Relaxed structures from a DFT study of a stack of pseudomorphic Si0.75Ge0.25 on Si(001)

They can include metastable forms and reference structures, such as a clean host or a free molecule. Learned potentials proposed many of the starting structures, and made any amorphous part.

A periodic cell (Ge30Si210), relaxed in r2SCAN:
240
Lattice="12.174 0 0 0 12.174 0 0 0 32.9198" pbc="T T T"
Si 7.914 0.599 0.691
Si 11.562 1.854 0.696
Si 3.037 3.032 0.714
Si 6.679 4.286 0.693
Ge 10.343 5.475 0.718
Si 1.828 6.685 0.712
Si 5.469 7.925 0.709
Ge 9.12 9.135 0.717
Ge 0.628 10.309 0.694
Si 4.268 11.565 0.718
Ge 0.012 0.026 2.091
Si 3.658 1.215 2.084
Ge 7.309 2.443 2.086
Si 10.967 3.633 2.109
Si 2.406 4.85 2.065
Si 6.105 6.108 2.059
Si 9.75 7.309 2.122
Si 1.229 8.481 2.111
Si 4.856 9.738 2.09
Si 8.473 10.978 2.091
Ge 4.248 5.496 3.442
Si 7.91 6.71 3.441
Si 1.863 0.61 3.471
Si 5.469 1.797 3.465
Si 9.162 3.029 3.48
Si 0.602 4.275 3.463
Si 11.58 7.895 3.479
Si 3.039 9.135 3.469
Si 6.67 10.353 3.464
Ge 10.307 11.568 3.499
Si 6.088 0.003 4.843
Si 3.612 7.319 4.844
Si 7.295 8.516 4.795
Si 10.973 9.71 4.832
Si 2.465 10.973 4.828
Si 9.72 1.243 4.896
Ge 1.21 2.435 4.872
Ge 4.869 3.626 4.879
Ge 8.532 4.878 4.856
Si 0.004 6.077 4.859
Si 7.888 0.64 6.226
Si 1.822 6.682 6.228
Ge 5.48 7.884 6.208
Ge 9.135 9.081 6.206
Ge 0.619 10.367 6.226
Si 4.261 11.614 6.204
Si 11.535 1.825 6.272
Si 3.03 3.049 6.286
Si 6.707 4.253 6.265
Si 10.382 5.465 6.254
Si -0.001 0.027 7.644
Si 3.656 1.224 7.622
Si 7.304 2.439 7.623
Si 10.958 3.65 7.641
Si 2.429 4.877 7.626
Si 6.081 6.053 7.627
Si 9.723 7.249 7.621
Si 1.209 8.498 7.586
Ge 4.882 9.785 7.602
Ge 8.538 10.976 7.617
Si 1.833 0.629 8.992
Si 5.477 1.853 8.982
Si 9.126 3.031 8.999
Si 0.613 4.266 9.003
Si 4.262 5.445 8.991
Si 7.905 6.649 8.977
Ge 11.555 7.915 9.004
Ge 3.006 9.143 9.002
Si 6.71 10.354 9.003
Si 10.376 11.575 9.025
Ge 6.117 0.026 10.378
Si 9.732 1.212 10.37
Si 1.253 2.452 10.361
Si 4.867 3.645 10.383
Si 8.487 4.844 10.357
Si 0.026 6.076 10.386
Ge 3.66 7.269 10.409
Ge 7.315 8.503 10.378
Si 10.953 9.761 10.411
Si 2.379 10.985 10.375
Ge 11.59 1.797 11.746
Ge 10.321 5.508 11.736
Si 7.951 0.628 11.787
Si 3.045 3.054 11.759
Si 6.688 4.256 11.754
Si 1.809 6.673 11.792
Si 5.498 7.874 11.794
Si 9.138 9.159 11.779
Si 0.608 10.342 11.769
Ge 4.222 11.578 11.763
Si 3.612 1.241 13.148
Si 7.322 2.453 13.127
Si 2.447 4.864 13.149
Si 9.699 7.336 13.141
Si 1.239 8.524 13.125
Ge 10.956 3.659 13.177
Si 6.095 6.063 13.158
Ge 4.88 9.712 13.182
Si 8.529 10.971 13.153
Si 0.011 12.135 13.162
Si 1.828 0.574 14.517
Ge 5.477 1.831 14.525
Si 9.093 3.072 14.537
Si 0.647 4.258 14.522
Si 4.264 5.478 14.526
Si 7.906 6.702 14.526
Ge 11.554 7.946 14.51
Si 6.731 10.358 14.549
Si 10.354 11.556 14.517
Si 3.02 9.106 14.55
Ge 9.719 1.221 15.908
Ge 1.23 2.418 15.916
Si 4.872 3.681 15.92
Si 8.513 4.889 15.906
Ge 0.019 6.072 15.927
Si 3.658 7.295 15.905
Si 7.313 8.524 15.902
Si 10.946 9.771 15.922
Si 2.432 10.942 15.9
Si 6.085 12.153 15.921
Si 7.881 0.596 17.301
Si 11.557 1.829 17.311
Si 3.076 3.053 17.297
Si 6.697 4.275 17.276
Si 10.326 5.467 17.292
Si 1.863 6.702 17.304
Si 5.484 7.919 17.263
Si 9.13 9.131 17.276
Si 0.607 10.358 17.274
Si 4.253 11.556 17.269
Si 3.661 1.213 18.641
Si 7.298 2.442 18.642
Si 6.088 6.097 18.639
Si 9.74 7.307 18.641
Si 1.222 8.532 18.641
Si 4.868 9.736 18.636
Si 8.515 10.949 18.649
Si 10.948 3.654 18.658
Si 2.445 4.869 18.658
Si -0.001 12.173 18.651
Si 1.83 0.613 20.003
Si 5.479 1.827 20.008
Si 9.123 3.041 20.011
Si 0.609 4.265 20.008
Si 4.269 5.483 20.012
Si 7.913 6.702 20.004
Si 11.569 7.914 20
Si 3.045 9.136 20.005
Si 6.69 10.343 20.007
Si 10.344 11.561 20.006
Si 6.088 0 21.367
Si 9.736 1.214 21.368
Si 1.217 2.437 21.366
Si 4.871 3.654 21.37
Si 8.518 4.872 21.366
Si 0.001 6.091 21.367
Si 3.652 7.309 21.368
Si 7.301 8.522 21.37
Si 10.956 9.737 21.366
Si 2.438 10.961 21.367
Si 7.913 0.605 22.73
Si 11.564 1.826 22.726
Si 3.042 3.047 22.727
Si 6.696 4.261 22.73
Si 10.347 5.48 22.725
Si 1.826 6.7 22.728
Si 5.477 7.914 22.731
Si 9.13 9.13 22.729
Si 0.609 10.35 22.725
Si 4.262 11.569 22.729
Si 12.172 0.001 24.088
Si 3.651 1.221 24.088
Si 7.305 2.433 24.089
Si 10.955 3.653 24.087
Si 2.433 4.872 24.089
Si 6.085 6.087 24.09
Si 9.738 7.304 24.089
Si 1.216 8.525 24.089
Si 4.869 9.742 24.089
Si 8.522 10.956 24.092
Si 1.824 0.612 25.449
Si 5.477 1.827 25.448
Si 9.13 3.042 25.449
Si 0.607 4.263 25.449
Si 4.259 5.479 25.449
Si 7.913 6.694 25.45
Si 11.564 7.914 25.45
Si 3.042 9.134 25.448
Si 6.695 10.348 25.451
Si 10.348 11.567 25.452
Si 6.084 0 26.811
Si 9.739 1.219 26.815
Si 1.216 2.438 26.811
Si 4.868 3.652 26.809
Si 8.518 4.866 26.811
Si 12.171 6.088 26.812
Si 3.65 7.306 26.807
Si 7.305 8.521 26.81
Si 10.956 9.74 26.812
Si 2.434 10.96 26.809
Si 7.908 0.609 28.172
Si 11.566 1.83 28.175
Si 3.044 3.046 28.171
Si 6.691 4.258 28.172
Si 10.344 5.475 28.171
Si 1.826 6.699 28.169
Si 5.477 7.91 28.166
Si 9.129 9.133 28.172
Si 0.61 10.35 28.17
Si 4.258 11.567 28.173
Si 0.004 0.002 29.531
Si 3.651 1.221 29.536
Si 7.298 2.432 29.536
Si 10.955 3.654 29.54
Si 2.436 4.874 29.53
Si 6.078 6.084 29.53
Si 9.732 7.301 29.528
Si 1.22 8.525 29.531
Si 4.871 9.736 29.525
Si 8.52 10.96 29.534
Si 1.827 0.61 30.897
Si 5.473 1.827 30.904
Si 9.123 3.04 30.895
Si 0.615 4.265 30.894
Si 4.255 5.48 30.901
Si 7.902 6.696 30.886
Si 11.563 7.908 30.881
Si 3.052 9.126 30.891
Si 6.69 10.349 30.891
Si 10.35 11.573 30.889
Si 8.494 4.867 32.242
Si 0.018 6.097 32.249
Si 7.274 8.515 32.245
Si 10.952 9.736 32.224
Si 2.471 10.96 32.244
Si 9.741 1.218 32.263
Si 1.219 2.438 32.258
Si 4.856 3.654 32.267
Si 3.649 7.304 32.269
Si 6.085 12.171 32.262

A periodic cell (Ge30Si210), relaxed in HSE06:
240
Lattice="12.174 0 0 0 12.174 0 0 0 32.9198" pbc="T T T"
Si 7.914 0.599 0.684
Si 11.563 1.855 0.69
Si 3.037 3.031 0.709
Si 6.678 4.288 0.686
Ge 10.343 5.475 0.713
Si 1.829 6.684 0.707
Si 5.468 7.927 0.704
Ge 9.12 9.135 0.712
Ge 0.63 10.307 0.689
Si 4.27 11.565 0.713
Ge 0.013 0.026 2.086
Si 3.659 1.215 2.078
Ge 7.31 2.444 2.081
Si 10.969 3.632 2.105
Si 2.405 4.849 2.058
Si 6.106 6.11 2.052
Si 9.751 7.31 2.12
Si 1.231 8.477 2.108
Si 4.856 9.739 2.086
Si 8.469 10.98 2.087
Ge 4.248 5.497 3.437
Si 7.911 6.711 3.435
Si 1.865 0.611 3.467
Si 5.468 1.796 3.46
Si 9.164 3.029 3.477
Si 0.603 4.276 3.459
Si 11.582 7.893 3.476
Si 3.04 9.136 3.466
Si 6.668 10.354 3.46
Ge 10.305 11.569 3.497
Si 6.088 0.003 4.839
Si 3.61 7.319 4.841
Si 7.294 8.516 4.788
Si 10.974 9.708 4.828
Si 2.468 10.975 4.824
Si 9.719 1.245 4.896
Ge 1.209 2.435 4.871
Ge 4.869 3.625 4.878
Ge 8.533 4.879 4.854
Si 0.005 6.077 4.857
Si 7.886 0.642 6.224
Si 1.822 6.682 6.226
Ge 5.479 7.883 6.206
Ge 9.135 9.078 6.203
Ge 0.621 10.369 6.224
Si 4.261 11.618 6.201
Si 11.533 1.826 6.274
Si 3.029 3.049 6.288
Si 6.708 4.252 6.265
Si 10.384 5.464 6.254
Si 0 0.029 7.646
Si 3.657 1.225 7.622
Si 7.303 2.44 7.623
Si 10.958 3.651 7.642
Si 2.428 4.878 7.626
Si 6.079 6.051 7.627
Si 9.722 7.246 7.621
Si 1.208 8.498 7.583
Ge 4.882 9.787 7.601
Ge 8.541 10.976 7.615
Si 1.834 0.631 8.992
Si 5.477 1.855 8.982
Si 9.125 3.03 8.999
Si 0.614 4.267 9.004
Si 4.261 5.443 8.991
Si 7.903 6.646 8.976
Ge 11.554 7.915 9.005
Ge 3.005 9.144 9.003
Si 6.712 10.356 9.004
Si 10.377 11.576 9.027
Ge 6.118 0.028 10.38
Si 9.732 1.212 10.37
Si 1.255 2.454 10.361
Si 4.866 3.645 10.385
Si 8.484 4.842 10.356
Si 0.027 6.075 10.388
Ge 3.659 7.267 10.412
Ge 7.316 8.502 10.379
Si 10.953 9.763 10.415
Si 2.375 10.988 10.376
Ge 11.592 1.796 11.748
Ge 10.318 5.509 11.737
Si 7.953 0.629 11.792
Si 3.045 3.056 11.762
Si 6.687 4.256 11.756
Si 1.808 6.672 11.797
Si 5.5 7.871 11.799
Si 9.137 9.162 11.783
Si 0.607 10.342 11.772
Ge 4.22 11.579 11.765
Si 7.322 2.455 13.13
Si 9.695 7.339 13.144
Si 1.24 8.524 13.127
Si 3.61 1.242 13.151
Ge 10.956 3.659 13.18
Si 2.448 4.864 13.153
Si 6.096 6.06 13.162
Ge 4.88 9.711 13.188
Si 8.53 10.972 13.157
Si 0.011 12.132 13.167
Si 1.828 0.572 14.521
Ge 5.476 1.831 14.529
Si 9.091 3.075 14.542
Si 0.649 4.257 14.526
Si 4.263 5.478 14.53
Si 7.905 6.703 14.531
Ge 11.554 7.947 14.514
Si 10.353 11.555 14.521
Si 3.018 9.104 14.556
Si 6.733 10.359 14.555
Ge 9.716 1.221 15.914
Ge 1.231 2.416 15.922
Si 4.872 3.683 15.925
Si 8.511 4.89 15.912
Ge 0.02 6.072 15.933
Si 3.658 7.294 15.91
Si 7.314 8.524 15.907
Si 10.945 9.773 15.928
Si 2.431 10.941 15.905
Si 6.084 12.152 15.927
Si 7.878 0.595 17.308
Si 11.556 1.828 17.318
Si 3.077 3.054 17.304
Si 6.697 4.276 17.281
Si 10.325 5.466 17.298
Si 1.865 6.702 17.311
Si 5.484 7.919 17.267
Si 9.129 9.131 17.281
Si 0.607 10.358 17.279
Si 4.251 11.554 17.274
Si 3.662 1.212 18.645
Si 7.296 2.442 18.646
Si 6.087 6.098 18.643
Si 9.739 7.306 18.646
Si 1.223 8.532 18.645
Si 4.867 9.736 18.64
Si 10.947 3.654 18.664
Si 2.445 4.869 18.664
Si 8.514 10.947 18.654
Si -0.001 12.172 18.657
Si 1.83 0.612 20.007
Si 5.479 1.826 20.012
Si 9.121 3.04 20.015
Si 0.608 4.265 20.012
Si 4.27 5.483 20.016
Si 7.912 6.702 20.008
Si 11.569 7.914 20.003
Si 3.045 9.136 20.009
Si 6.689 10.343 20.011
Si 10.344 11.56 20.01
Si 6.088 -0.001 21.37
Si 9.736 1.214 21.371
Si 1.217 2.437 21.368
Si 4.871 3.653 21.372
Si 8.518 4.872 21.368
Si 0.001 6.091 21.369
Si 3.652 7.309 21.371
Si 7.301 8.521 21.373
Si 10.956 9.736 21.368
Si 2.438 10.962 21.369
Si 7.913 0.605 22.732
Si 11.564 1.826 22.727
Si 3.042 3.047 22.729
Si 6.696 4.261 22.732
Si 10.347 5.479 22.726
Si 1.826 6.7 22.73
Si 5.476 7.914 22.733
Si 9.13 9.13 22.73
Si 0.608 10.35 22.726
Si 4.262 11.569 22.73
Si 12.172 0.001 24.088
Si 3.651 1.221 24.089
Si 7.305 2.433 24.09
Si 10.955 3.653 24.087
Si 2.433 4.872 24.089
Si 6.085 6.087 24.091
Si 9.738 7.303 24.089
Si 1.216 8.525 24.089
Si 4.869 9.742 24.09
Si 8.522 10.955 24.093
Si 1.824 0.612 25.448
Si 5.477 1.826 25.448
Si 9.13 3.042 25.449
Si 0.607 4.263 25.448
Si 4.259 5.478 25.448
Si 7.913 6.694 25.449
Si 11.564 7.914 25.449
Si 3.042 9.134 25.448
Si 6.695 10.347 25.451
Si 10.348 11.567 25.451
Si 6.084 0 26.809
Si 9.739 1.219 26.813
Si 1.216 2.438 26.809
Si 4.868 3.652 26.807
Si 8.519 4.866 26.809
Si 12.171 6.088 26.81
Si 3.65 7.306 26.805
Si 7.306 8.52 26.808
Si 10.956 9.74 26.81
Si 2.434 10.961 26.807
Si 7.909 0.609 28.169
Si 11.566 1.83 28.172
Si 3.045 3.046 28.168
Si 6.691 4.258 28.17
Si 10.344 5.475 28.168
Si 1.826 6.699 28.166
Si 5.478 7.91 28.163
Si 9.13 9.133 28.17
Si 0.61 10.35 28.167
Si 4.258 11.567 28.17
Si 0.004 0.002 29.527
Si 3.651 1.222 29.532
Si 7.298 2.432 29.532
Si 10.956 3.654 29.537
Si 2.436 4.874 29.526
Si 6.078 6.084 29.526
Si 9.733 7.301 29.524
Si 1.221 8.525 29.527
Si 4.872 9.735 29.52
Si 8.52 10.96 29.53
Si 1.827 0.61 30.892
Si 5.473 1.827 30.9
Si 9.123 3.039 30.89
Si 0.616 4.265 30.889
Si 4.255 5.48 30.896
Si 7.901 6.697 30.881
Si 11.563 7.908 30.875
Si 3.054 9.125 30.887
Si 6.69 10.35 30.886
Si 10.351 11.574 30.883
Si 8.493 4.867 32.235
Si 0.019 6.098 32.243
Si 7.273 8.515 32.239
Si 10.953 9.735 32.217
Si 2.475 10.96 32.237
Si 9.742 1.218 32.257
Si 1.219 2.438 32.252
Si 4.855 3.654 32.262
Si 3.649 7.304 32.265
Si 6.085 12.171 32.256
